Relaxed structures from a DFT study of the Ir2Si-terminated MnP-type IrSi(101) / 7 atomic planes of Ta-terminated rock-salt TaN(111) / Ir2Si-terminated MnP-type IrSi(101) junction

They can include metastable forms and reference structures, such as a clean host or a free molecule. Learned potentials proposed many of the starting structures, and made any amorphous part.

The stack (Ir96N36Si96Ta48), relaxed in r2SCAN under constraints:
276
Lattice="6.4104 0 0 0 16.5416 0 0 0 47" pbc="T T F"
Ir 0.077 2.134 6.5
Ir 3.282 2.134 6.5
Ir 1.679 6.29 6.511
Ir 4.885 6.29 6.511
Ir 0.077 10.405 6.5
Ir 3.282 10.405 6.5
Ir 1.679 14.561 6.511
Ir 4.885 14.561 6.511
Si 0.077 4.535 6.732
Si 3.282 4.535 6.732
Si 0.077 12.805 6.732
Si 3.282 12.805 6.732
Si 0.077 8.089 7.242
Si 3.282 8.089 7.242
Si 0.077 16.36 7.242
Si 3.282 16.36 7.242
Si 1.679 1.72 8.249
Si 4.885 1.72 8.249
Si 1.679 9.991 8.249
Si 4.885 9.991 8.249
Si 1.679 5.275 8.759
Si 4.885 5.275 8.759
Si 1.679 13.546 8.759
Si 4.885 13.546 8.759
Ir 0.077 3.519 8.981
Ir 3.282 3.519 8.981
Ir 1.679 7.675 8.992
Ir 4.885 7.675 8.992
Ir 0.077 11.79 8.981
Ir 3.282 11.79 8.981
Ir 1.679 15.946 8.992
Ir 4.885 15.946 8.992
Ir 1.679 1.632 10.714
Ir 4.885 1.632 10.714
Ir 0.077 5.747 10.703
Ir 3.282 5.747 10.703
Ir 1.679 9.903 10.714
Ir 4.885 9.903 10.714
Ir 0.077 14.017 10.703
Ir 3.282 14.017 10.703
Si 0.077 8.147 10.936
Si 3.282 8.147 10.936
Si 0.077 16.418 10.936
Si 3.282 16.418 10.936
Si 0.077 3.431 11.446
Si 3.282 3.431 11.446
Si 0.077 11.702 11.446
Si 3.282 11.702 11.446
Si 1.681 5.327 12.444
Si 4.88 5.342 12.432
Si 1.684 13.613 12.432
Si 4.883 13.598 12.444
Si 1.677 0.606 12.984
Si 4.864 0.621 12.966
Si 1.699 8.892 12.966
Si 4.886 8.877 12.983
Ir 1.677 3.007 13.187
Ir 4.871 3.018 13.189
Ir 0.095 7.142 13.172
Ir 3.268 7.129 13.187
Ir 1.693 11.288 13.189
Ir 4.887 11.278 13.187
Ir 0.057 15.412 13.173
Ir 3.295 15.4 13.187
Ir 0.024 1.093 14.922
Ir 3.24 1.059 14.922
Ir 1.637 5.222 14.91
Ir 4.858 5.284 14.889
Ir 3.324 9.33 14.921
Ir 0.129 9.364 14.922
Ir 4.925 13.493 14.91
Ir 1.706 13.555 14.888
Si 0.011 3.488 15.105
Si 3.258 3.483 15.085
Si 0.142 11.759 15.105
Si 3.306 11.753 15.085
Si 0.089 7.054 15.584
Si 0.063 15.324 15.584
Si 3.289 7.009 15.701
Si 3.274 15.281 15.701
Si 4.803 0.586 16.743
Si 1.761 8.857 16.743
Si 1.577 0.768 16.815
Si 4.986 9.039 16.816
Si 1.562 4.155 17.119
Si 4.753 4.331 17.118
Si 5.002 12.426 17.12
Si 1.811 12.602 17.118
Ir 3.302 2.439 17.366
Ir 6.194 2.448 17.445
Ir 0.37 10.719 17.445
Ir 3.261 10.709 17.365
Ir 1.588 6.556 17.466
Ir 5.054 6.662 17.451
Ir 4.974 14.827 17.467
Ir 1.51 14.933 17.451
Ta 3.49 8.027 19.148
Ta 3.072 16.297 19.149
Ta 3.072 5.039 19.322
Ta 0.374 8.006 19.274
Ta 3.492 13.309 19.32
Ta 6.189 16.275 19.275
Ta 1.518 2.445 19.42
Ta 6.072 5.01 19.421
Ta 5.045 10.717 19.421
Ta 0.491 13.281 19.419
Ta 4.682 2.317 19.598
Ta 1.881 10.589 19.598
N 1.384 4.183 20.469
N 5.179 12.454 20.469
N 2.92 1.38 20.57
N 2.623 6.882 20.627
N 3.644 9.651 20.571
N 3.943 15.152 20.627
N 4.527 4.039 20.75
N 6.145 6.767 20.798
N 2.037 12.311 20.751
N 0.417 15.037 20.799
N 5.672 1.104 20.965
N 0.891 9.376 20.965
Ta 1.177 0.556 21.643
Ta 5.387 8.827 21.644
Ta 4.407 5.946 21.659
Ta 2.158 14.219 21.658
Ta 1.352 5.784 21.833
Ta 5.213 14.054 21.833
Ta 6.24 3.098 21.87
Ta 2.802 3.177 21.899
Ta 0.324 11.369 21.87
Ta 3.762 11.448 21.9
Ta 3.989 0.329 22.064
Ta 2.574 8.599 22.064
N 4.33 2.282 23.118
N 6.035 4.908 23.105
N 2.233 10.554 23.118
N 0.529 13.179 23.106
N 3.012 4.938 23.166
N 1.172 7.521 23.207
N 4.46 7.539 23.172
N 3.552 13.21 23.166
N 2.104 15.809 23.172
N 5.39 15.791 23.208
N 0.588 1.806 23.347
N 5.975 10.077 23.346
Ta 2.457 1.243 24.161
Ta 1.297 3.797 24.218
Ta 4.106 9.513 24.162
Ta 5.268 12.069 24.218
Ta 2.806 6.697 24.446
Ta 3.757 14.967 24.447
Ta 6.19 6.596 24.497
Ta 1.163 9.354 24.549
Ta 0.373 14.867 24.497
Ta 5.401 1.084 24.551
Ta 4.358 3.86 24.618
Ta 2.209 12.132 24.618
N 6.108 3.083 25.512
N 0.458 11.354 25.511
N 0.637 0.212 25.553
N 2.628 2.963 25.611
N 1.342 5.503 25.603
N 4.495 5.779 25.582
N 5.927 8.483 25.552
N 3.939 11.231 25.613
N 5.223 13.773 25.604
N 2.068 14.049 25.582
N 3.503 0.193 25.664
N 3.061 8.463 25.664
Ta 1.381 7.483 26.611
Ta 5.183 15.752 26.612
Ta 2.972 4.868 26.898
Ta 6.096 4.879 26.881
Ta 4.655 7.465 26.875
Ta 3.592 13.137 26.898
Ta 0.469 13.15 26.882
Ta 1.91 15.736 26.876
Ta 0.279 1.802 27.035
Ta 6.284 10.074 27.033
Ta 3.47 1.769 27.062
Ta 3.094 10.039 27.063
Ir 1.617 3.192 28.784
Ir 4.973 3.24 28.801
Ir 2.921 7.376 28.84
Ir 1.592 11.511 28.801
Ir 4.949 11.463 28.785
Ir 3.644 15.647 28.84
Ir 0.065 7.396 28.877
Ir 0.089 15.667 28.877
Si 4.726 5.684 29.087
Si 1.838 13.955 29.087
Si 1.506 5.508 29.151
Si 5.058 13.778 29.151
Si 1.812 0.788 29.357
Si 4.753 9.059 29.358
Si 4.985 0.963 29.565
Si 1.579 9.234 29.564
Si 3.263 2.801 30.566
Si 3.302 11.072 30.565
Si 0.079 2.795 30.652
Si 0.076 11.066 30.653
Si 3.205 6.358 31.134
Si 3.359 14.628 31.134
Si 0.029 6.34 31.165
Si 0.124 14.611 31.165
Ir 3.287 0.49 31.309
Ir 4.813 4.609 31.321
Ir 3.276 8.761 31.309
Ir 1.75 12.88 31.321
Ir 0.169 0.483 31.367
Ir 1.649 4.553 31.373
Ir 6.397 8.754 31.367
Ir 4.915 12.824 31.373
Ir 0.07 2.71 33.079
Ir 3.288 2.691 33.062
Ir 1.689 6.826 33.058
Ir 4.854 6.815 33.065
Ir 0.086 10.981 33.08
Ir 3.276 10.961 33.063
Ir 1.711 15.086 33.064
Ir 4.874 15.097 33.058
Si 1.693 0.949 33.279
Si 4.895 0.948 33.27
Si 1.67 9.218 33.271
Si 4.872 9.221 33.278
Si 1.68 4.5 33.82
Si 4.878 4.501 33.797
Si 1.686 12.773 33.797
Si 4.883 12.77 33.82
Si 0.077 6.404 34.804
Si 3.282 6.404 34.804
Si 0.077 14.675 34.804
Si 3.282 14.675 34.804
Si 0.077 1.688 35.314
Si 3.282 1.688 35.314
Si 0.077 9.959 35.314
Si 3.282 9.959 35.314
Ir 0.077 4.089 35.546
Ir 3.282 4.089 35.546
Ir 1.679 8.204 35.535
Ir 4.884 8.204 35.535
Ir 0.077 12.359 35.546
Ir 3.282 12.359 35.546
Ir 1.679 16.474 35.535
Ir 4.884 16.474 35.535
Ir 1.679 2.16 37.258
Ir 4.884 2.16 37.258
Ir 0.077 6.316 37.269
Ir 3.282 6.316 37.269
Ir 1.679 10.431 37.258
Ir 4.884 10.431 37.258
Ir 0.077 14.587 37.269
Ir 3.282 14.587 37.269
Si 1.679 4.561 37.49
Si 4.884 4.561 37.49
Si 1.679 12.831 37.49
Si 4.884 12.831 37.49
Si 1.679 8.115 38
Si 4.884 8.115 38
Si 1.679 16.386 38
Si 4.884 16.386 38
Si 0.077 1.746 39.007
Si 3.282 1.746 39.007
Si 0.077 10.017 39.007
Si 3.282 10.017 39.007
Si 0.077 5.301 39.517
Si 3.282 5.301 39.517
Si 0.077 13.572 39.517
Si 3.282 13.572 39.517
Ir 1.679 3.545 39.739
Ir 4.884 3.545 39.739
Ir 0.077 7.701 39.75
Ir 3.282 7.701 39.75
Ir 1.679 11.816 39.739
Ir 4.884 11.816 39.739
Ir 0.077 15.972 39.75
Ir 3.282 15.972 39.75

The stack (Ir96N36Si96Ta48), relaxed in r2SCAN under constraints:
276
Lattice="6.4104 0 0 0 16.5416 0 0 0 47" pbc="T T F"
Ir 1.603 1.586 6.511
Ir 4.808 1.586 6.511
Ir 0 5.701 6.5
Ir 3.205 5.701 6.5
Ir 1.603 9.857 6.511
Ir 4.808 9.857 6.511
Ir 0 13.971 6.5
Ir 3.205 13.971 6.5
Si 0 8.101 6.732
Si 3.205 8.101 6.732
Si 0 16.372 6.732
Si 3.205 16.372 6.732
Si 0 3.385 7.242
Si 3.205 3.385 7.242
Si 0 11.656 7.242
Si 3.205 11.656 7.242
Si 1.603 5.287 8.249
Si 4.808 5.287 8.249
Si 1.603 13.558 8.249
Si 4.808 13.558 8.249
Si 1.603 0.571 8.759
Si 4.808 0.571 8.759
Si 1.603 8.841 8.759
Si 4.808 8.841 8.759
Ir 1.603 2.971 8.992
Ir 4.808 2.971 8.992
Ir 0 7.086 8.981
Ir 3.205 7.086 8.981
Ir 1.603 11.242 8.992
Ir 4.808 11.242 8.992
Ir 0 15.357 8.981
Ir 3.205 15.357 8.981
Ir 0 1.042 10.703
Ir 3.205 1.042 10.703
Ir 1.603 5.198 10.714
Ir 4.808 5.198 10.714
Ir 0 9.313 10.703
Ir 3.205 9.313 10.703
Ir 1.603 13.469 10.714
Ir 4.808 13.469 10.714
Si 0 3.443 10.936
Si 3.205 3.443 10.936
Si 0 11.714 10.936
Si 3.205 11.714 10.936
Si 0 6.998 11.446
Si 3.205 6.998 11.446
Si 0 15.268 11.446
Si 3.205 15.268 11.446
Si 4.806 0.629 12.429
Si 1.604 8.9 12.429
Si 1.609 0.63 12.453
Si 4.801 8.901 12.453
Si 1.592 4.179 12.981
Si 4.793 4.184 12.97
Si 1.616 12.455 12.971
Si 4.817 12.45 12.98
Ir 0 2.423 13.171
Ir 3.203 2.441 13.189
Ir 1.614 6.572 13.193
Ir 4.777 6.586 13.182
Ir 3.207 10.712 13.189
Ir 6.408 10.694 13.17
Ir 4.797 14.843 13.193
Ir 1.633 14.857 13.182
Ir 1.67 0.512 14.926
Ir 4.836 0.575 14.876
Ir 3.206 4.643 14.944
Ir 6.312 4.65 14.889
Ir 1.574 8.846 14.875
Ir 4.741 8.783 14.926
Ir 0.096 12.921 14.89
Ir 3.205 12.914 14.944
Si 3.131 7.042 15.119
Si 6.366 7.058 15.088
Si 0.045 15.329 15.089
Si 3.28 15.313 15.119
Si 6.396 2.338 15.592
Si 0.012 10.609 15.591
Si 3.224 2.327 15.686
Si 3.185 10.597 15.687
Si 1.508 4.167 16.676
Si 4.902 12.438 16.678
Si 4.673 4.348 16.903
Si 1.737 12.618 16.902
Si 1.437 7.89 17.091
Si 4.972 16.161 17.091
Si 4.655 7.703 17.165
Si 1.754 15.974 17.165
Ir 1.5 1.879 17.424
Ir 0 6 17.398
Ir 2.841 6.025 17.425
Ir 4.909 10.15 17.424
Ir 3.568 14.296 17.426
Ir 6.409 14.271 17.399
Ir 4.875 1.932 17.467
Ir 1.533 10.203 17.467
Ta 3.03 3.359 19.144
Ta 3.38 11.63 19.145
Ta 6.21 3.323 19.209
Ta 0.199 11.592 19.209
Ta 0.433 0.297 19.369
Ta 3.464 0.262 19.354
Ta 4.59 5.925 19.382
Ta 2.945 8.533 19.353
Ta 5.976 8.567 19.369
Ta 1.819 14.196 19.381
Ta 1.288 5.853 19.687
Ta 5.121 14.123 19.688
N 3.812 2.157 20.627
N 2.962 4.929 20.57
N 1.264 7.859 20.552
N 2.596 10.428 20.628
N 3.447 13.199 20.571
N 5.145 16.129 20.552
N 0.37 2.032 20.735
N 5.801 4.866 20.724
N 4.446 7.547 20.727
N 6.039 10.302 20.735
N 0.609 13.137 20.725
N 1.964 15.818 20.728
Ta 2.096 1.193 21.634
Ta 4.312 9.464 21.633
Ta 1.008 4.01 21.778
Ta 6.187 6.732 21.813
Ta 5.401 12.282 21.777
Ta 0.224 15.003 21.813
Ta 2.777 6.716 21.881
Ta 3.632 14.985 21.882
Ta 5.132 1.238 21.993
Ta 1.276 9.509 21.993
Ta 3.942 3.86 22.068
Ta 2.466 12.131 22.068
N 5.787 3.165 22.911
N 0.621 11.435 22.911
N 0.465 0.195 23.118
N 3.39 0.195 23.118
N 4.307 5.855 23.082
N 3.019 8.466 23.118
N 5.944 8.465 23.118
N 2.102 14.125 23.083
N 2.101 2.806 23.155
N 4.308 11.076 23.154
N 0.623 5.496 23.326
N 5.787 13.767 23.326
Ta 2.469 4.8 24.168
Ta 1.277 7.423 24.244
Ta 3.942 13.071 24.168
Ta 5.133 15.694 24.244
Ta 0.223 1.928 24.423
Ta 3.632 1.945 24.355
Ta 2.777 10.217 24.353
Ta 6.185 10.199 24.423
Ta 5.402 4.65 24.458
Ta 1.008 12.92 24.459
Ta 4.313 7.467 24.603
Ta 2.097 15.738 24.604
N 1.963 1.113 25.509
N 0.607 3.794 25.513
N 6.039 6.628 25.501
N 4.445 9.384 25.509
N 5.801 12.065 25.512
N 0.37 14.9 25.501
N 2.595 6.502 25.61
N 3.815 14.772 25.61
N 5.145 0.802 25.686
N 3.446 3.731 25.666
N 1.264 9.073 25.686
N 2.963 12.002 25.666
Ta 5.121 2.808 26.549
Ta 1.287 11.079 26.549
Ta 0.433 0.093 26.868
Ta 3.464 0.126 26.883
Ta 1.819 2.735 26.855
Ta 2.946 8.397 26.883
Ta 5.976 8.362 26.868
Ta 4.59 11.006 26.855
Ta 0.199 5.338 27.028
Ta 6.209 13.61 27.027
Ta 3.38 5.301 27.092
Ta 3.029 13.572 27.091
Ir 3.569 2.635 28.812
Ir 6.409 2.66 28.839
Ir 1.535 6.728 28.77
Ir 4.909 6.781 28.813
Ir 0 10.93 28.838
Ir 2.84 10.906 28.811
Ir 4.876 14.999 28.77
Ir 1.499 15.052 28.813
Si 4.972 0.77 29.146
Si 1.754 0.958 29.072
Si 1.437 9.041 29.146
Si 4.655 9.228 29.072
Si 1.737 4.313 29.334
Si 4.672 12.584 29.334
Si 4.901 4.493 29.561
Si 1.507 12.764 29.559
Si 0.013 6.323 30.645
Si 3.185 6.334 30.551
Si 3.224 14.605 30.55
Si 6.396 14.594 30.646
Si 0.043 1.603 31.149
Si 3.278 1.618 31.118
Si 3.129 9.89 31.118
Si 6.365 9.873 31.148
Ir 0.098 4.011 31.348
Ir 3.203 4.018 31.293
Ir 4.739 8.149 31.311
Ir 3.204 12.289 31.293
Ir 6.312 12.281 31.347
Ir 1.668 16.42 31.311
Ir 1.573 8.086 31.361
Ir 4.835 16.357 31.362
Ir 4.794 2.09 33.044
Ir 3.206 6.221 33.048
Ir 1.612 10.36 33.044
Ir 3.202 14.491 33.048
Ir 1.632 2.075 33.055
Ir 6.409 6.239 33.066
Ir 4.776 10.346 33.055
Ir 0.001 14.509 33.066
Si 1.616 4.477 33.267
Si 4.817 4.482 33.256
Si 4.793 12.748 33.266
Si 1.592 12.753 33.256
Si 1.603 8.033 33.808
Si 4.8 8.031 33.784
Si 1.608 16.302 33.784
Si 4.805 16.303 33.808
Si 3.204 1.665 34.791
Si 6.409 1.665 34.791
Si 3.204 9.935 34.791
Si 6.409 9.935 34.791
Si 3.204 5.219 35.301
Si 6.409 5.219 35.301
Si 3.204 13.49 35.301
Si 6.409 13.49 35.301
Ir 1.601 3.464 35.522
Ir 4.806 3.464 35.522
Ir 3.204 7.62 35.534
Ir 6.409 7.62 35.534
Ir 1.601 11.735 35.522
Ir 4.806 11.735 35.522
Ir 3.204 15.89 35.534
Ir 6.409 15.89 35.534
Ir 1.601 5.691 37.245
Ir 4.806 5.691 37.245
Ir 1.601 13.962 37.245
Ir 4.806 13.962 37.245
Ir 3.204 1.576 37.256
Ir 6.409 1.576 37.256
Ir 3.204 9.847 37.256
Ir 6.409 9.847 37.256
Si 1.601 8.092 37.478
Si 4.806 8.092 37.478
Si 1.601 16.362 37.478
Si 4.806 16.362 37.478
Si 1.601 3.375 37.988
Si 4.806 3.375 37.988
Si 1.601 11.646 37.988
Si 4.806 11.646 37.988
Si 3.204 5.277 38.994
Si 6.409 5.277 38.994
Si 3.204 13.548 38.994
Si 6.409 13.548 38.994
Si 3.204 0.561 39.505
Si 6.409 0.561 39.505
Si 3.204 8.832 39.505
Si 6.409 8.832 39.505
Ir 3.204 2.962 39.737
Ir 6.409 2.962 39.737
Ir 1.601 7.076 39.726
Ir 4.806 7.076 39.726
Ir 3.204 11.232 39.737
Ir 6.409 11.232 39.737
Ir 1.601 15.347 39.726
Ir 4.806 15.347 39.726

The stack (Ir96N36Si96Ta48), relaxed in r2SCAN under constraints:
276
Lattice="6.4104 0 0 0 16.5416 0 0 0 47" pbc="T T F"
Ir 0.077 2.134 6.5
Ir 3.282 2.134 6.5
Ir 1.679 6.29 6.511
Ir 4.885 6.29 6.511
Ir 0.077 10.405 6.5
Ir 3.282 10.405 6.5
Ir 1.679 14.561 6.511
Ir 4.885 14.561 6.511
Si 0.077 4.535 6.732
Si 3.282 4.535 6.732
Si 0.077 12.805 6.732
Si 3.282 12.805 6.732
Si 0.077 8.089 7.242
Si 3.282 8.089 7.242
Si 0.077 16.36 7.242
Si 3.282 16.36 7.242
Si 1.679 1.72 8.249
Si 4.885 1.72 8.249
Si 1.679 9.991 8.249
Si 4.885 9.991 8.249
Si 1.679 5.275 8.759
Si 4.885 5.275 8.759
Si 1.679 13.546 8.759
Si 4.885 13.546 8.759
Ir 0.077 3.519 8.981
Ir 3.282 3.519 8.981
Ir 1.679 7.675 8.992
Ir 4.885 7.675 8.992
Ir 0.077 11.79 8.981
Ir 3.282 11.79 8.981
Ir 1.679 15.946 8.992
Ir 4.885 15.946 8.992
Ir 1.679 1.632 10.714
Ir 4.885 1.632 10.714
Ir 0.077 5.747 10.703
Ir 3.282 5.747 10.703
Ir 1.679 9.903 10.714
Ir 4.885 9.903 10.714
Ir 0.077 14.017 10.703
Ir 3.282 14.017 10.703
Si 0.077 8.147 10.936
Si 3.282 8.147 10.936
Si 0.077 16.418 10.936
Si 3.282 16.418 10.936
Si 0.077 3.431 11.446
Si 3.282 3.431 11.446
Si 0.077 11.702 11.446
Si 3.282 11.702 11.446
Si 1.675 5.341 12.437
Si 4.884 5.323 12.44
Si 1.679 13.614 12.44
Si 4.89 13.597 12.447
Si 1.667 0.601 12.99
Si 4.882 0.622 12.958
Si 1.688 8.877 12.99
Si 4.895 8.9 12.96
Ir 1.665 3.001 13.203
Ir 4.876 3.014 13.175
Ir 0.053 7.144 13.181
Ir 3.301 7.128 13.169
Ir 1.669 11.279 13.201
Ir 4.913 11.296 13.185
Ir 0.057 15.401 13.184
Ir 3.305 15.405 13.177
Ir 3.313 1.084 14.913
Ir 6.371 1.058 14.919
Ir 4.843 5.206 14.902
Ir 1.619 5.291 14.883
Ir 3.392 9.35 14.886
Ir 0.056 9.352 14.933
Ir 4.938 13.488 14.934
Ir 1.722 13.564 14.893
Si 0.034 3.469 15.097
Si 3.209 3.492 15.103
Si 0.151 11.756 15.12
Si 3.32 11.756 15.093
Si 3.288 7.033 15.602
Si 3.319 15.318 15.607
Si 0.034 7.038 15.65
Si 0.068 15.292 15.676
Si 1.766 8.887 16.649
Si 1.614 0.623 16.654
Si 4.767 0.764 16.913
Si 5 9.033 16.914
Si 1.529 4.319 17.098
Si 1.824 12.595 17.103
Si 4.743 4.151 17.162
Si 5.024 12.412 17.172
Ir 0.094 2.438 17.396
Ir 2.958 2.461 17.4
Ir 4.84 6.586 17.397
Ir 0.42 10.724 17.418
Ir 3.265 10.7 17.388
Ir 1.73 6.632 17.469
Ir 1.757 14.909 17.487
Ir 4.807 14.877 17.465
Ta 0.227 8.087 19.115
Ta 0.015 16.323 19.134
Ta 3.514 7.961 19.233
Ta 3.167 16.344 19.192
Ta 0.195 13.293 19.32
Ta 4.703 2.374 19.398
Ta 2.944 4.952 19.373
Ta 6.119 5.012 19.377
Ta 5.066 10.656 19.407
Ta 3.689 13.25 19.371
Ta 1.444 2.337 19.642
Ta 1.952 10.605 19.636
N 1.932 12.498 20.439
N 5.651 6.948 20.468
N 0.347 9.662 20.55
N 3.086 1.377 20.632
N 6.044 1.366 20.606
N 4.418 4.065 20.675
N 1.442 4.193 20.693
N 3.839 9.512 20.733
N 0.455 15.016 20.733
N 2.831 6.744 20.777
N 5.188 12.351 20.809
N 3.665 15.051 20.758
Ta 6.121 3.255 21.736
Ta 1.031 6.044 21.722
Ta 2.126 8.696 21.739
Ta 1.083 0.48 21.793
Ta 4.507 5.861 21.818
Ta 3.496 11.371 21.825
Ta 0.475 11.455 21.85
Ta 2.05 14.02 21.843
Ta 5.626 8.59 21.902
Ta 2.781 2.96 22.105
Ta 5.203 14.254 22.066
Ta 3.974 0.288 22.181
N 4.636 2.343 22.921
N 5.865 16.245 22.927
N 0.949 2.195 23.14
N 2.875 4.893 23.116
N 4.155 7.596 23.145
N 5.359 10.516 23.061
N 0.436 13.237 23.131
N 6.08 4.898 23.169
N 3.644 13.093 23.155
N 2.155 15.816 23.223
N 1.431 7.448 23.365
N 2.66 10.089 23.36
Ta 0.77 9.501 24.104
Ta 5.985 6.832 24.178
Ta 1.995 12.08 24.22
Ta 2.42 1.202 24.384
Ta 5.26 12.311 24.442
Ta 3.682 14.876 24.434
Ta 5.331 1.094 24.546
Ta 1.303 3.929 24.466
Ta 2.917 6.536 24.55
Ta 4.288 9.313 24.493
Ta 0.292 14.961 24.46
Ta 4.238 3.749 24.564
N 6.038 3.046 25.509
N 0.463 11.277 25.529
N 1.986 13.982 25.476
N 0.635 0.279 25.552
N 4.65 5.599 25.592
N 1.214 5.724 25.611
N 3.662 11.317 25.553
N 3.555 0.13 25.734
N 2.839 8.425 25.68
N 6.292 8.412 25.653
N 2.45 2.845 25.817
N 5.139 13.833 25.847
Ta 4.65 7.453 26.644
Ta 5.159 15.728 26.648
Ta 2.916 4.778 26.908
Ta 6.15 4.838 26.913
Ta 1.5 7.416 26.887
Ta 0.487 13.082 26.913
Ta 1.862 15.676 26.878
Ta 3.404 13.041 26.964
Ta 0.306 1.829 27.054
Ta 6.371 9.985 27.093
Ta 3.433 1.703 27.173
Ta 3.221 10.01 27.15
Ir 4.938 3.157 28.817
Ir 4.964 11.423 28.799
Ir 1.602 11.455 28.82
Ir 1.635 3.204 28.888
Ir 6.164 7.328 28.885
Ir 3.3 7.351 28.889
Ir 0.062 15.631 28.896
Ir 3.627 15.607 28.866
Si 1.538 5.639 29.123
Si 1.82 13.92 29.113
Si 4.736 5.471 29.187
Si 5.03 13.737 29.183
Si 1.795 0.757 29.37
Si 1.563 9.027 29.373
Si 4.972 0.902 29.638
Si 4.82 9.167 29.63
Si 3.24 2.752 30.634
Si 3.275 11.04 30.609
Si 0.085 2.756 30.684
Si 0.115 11.013 30.679
Si 0.004 6.299 31.182
Si 3.239 6.32 31.188
Si 0.115 14.576 31.193
Si 3.356 14.575 31.165
Ir 0.189 0.44 31.399
Ir 3.26 0.438 31.352
Ir 4.826 4.499 31.401
Ir 1.637 4.584 31.383
Ir 0.108 8.706 31.372
Ir 3.167 8.731 31.365
Ir 1.732 12.843 31.351
Ir 4.928 12.767 31.392
Ir 3.259 2.646 33.104
Ir 0.099 2.661 33.117
Ir 1.672 6.775 33.111
Ir 4.87 6.788 33.083
Ir 0.102 10.926 33.109
Ir 3.264 10.929 33.101
Ir 1.709 15.035 33.101
Ir 4.873 15.052 33.084
Si 1.691 0.889 33.326
Si 4.895 0.913 33.295
Si 1.678 9.167 33.327
Si 4.874 9.188 33.295
Si 4.88 4.447 33.848
Si 1.679 4.467 33.846
Si 1.685 12.734 33.839
Si 4.885 12.717 33.846
Si 0.077 6.359 34.84
Si 3.282 6.359 34.84
Si 0.077 14.629 34.84
Si 3.282 14.629 34.84
Si 0.077 1.642 35.35
Si 3.282 1.642 35.35
Si 0.077 9.913 35.35
Si 3.282 9.913 35.35
Ir 0.077 4.043 35.582
Ir 3.282 4.043 35.582
Ir 1.679 8.158 35.571
Ir 4.885 8.158 35.571
Ir 0.077 12.314 35.582
Ir 3.282 12.314 35.582
Ir 1.679 16.428 35.571
Ir 4.885 16.428 35.571
Ir 1.679 2.114 37.294
Ir 4.885 2.114 37.294
Ir 0.077 6.27 37.305
Ir 3.282 6.27 37.305
Ir 1.679 10.385 37.294
Ir 4.885 10.385 37.294
Ir 0.077 14.541 37.305
Ir 3.282 14.541 37.305
Si 1.679 4.515 37.526
Si 4.885 4.515 37.526
Si 1.679 12.785 37.526
Si 4.885 12.785 37.526
Si 1.679 8.069 38.036
Si 4.885 8.069 38.036
Si 1.679 16.34 38.036
Si 4.885 16.34 38.036
Si 0.077 1.7 39.043
Si 3.282 1.7 39.043
Si 0.077 9.971 39.043
Si 3.282 9.971 39.043
Si 0.077 5.255 39.553
Si 3.282 5.255 39.553
Si 0.077 13.526 39.553
Si 3.282 13.526 39.553
Ir 1.679 3.499 39.774
Ir 4.885 3.499 39.774
Ir 0.077 7.655 39.786
Ir 3.282 7.655 39.786
Ir 1.679 11.77 39.774
Ir 4.885 11.77 39.774
Ir 0.077 15.926 39.786
Ir 3.282 15.926 39.786
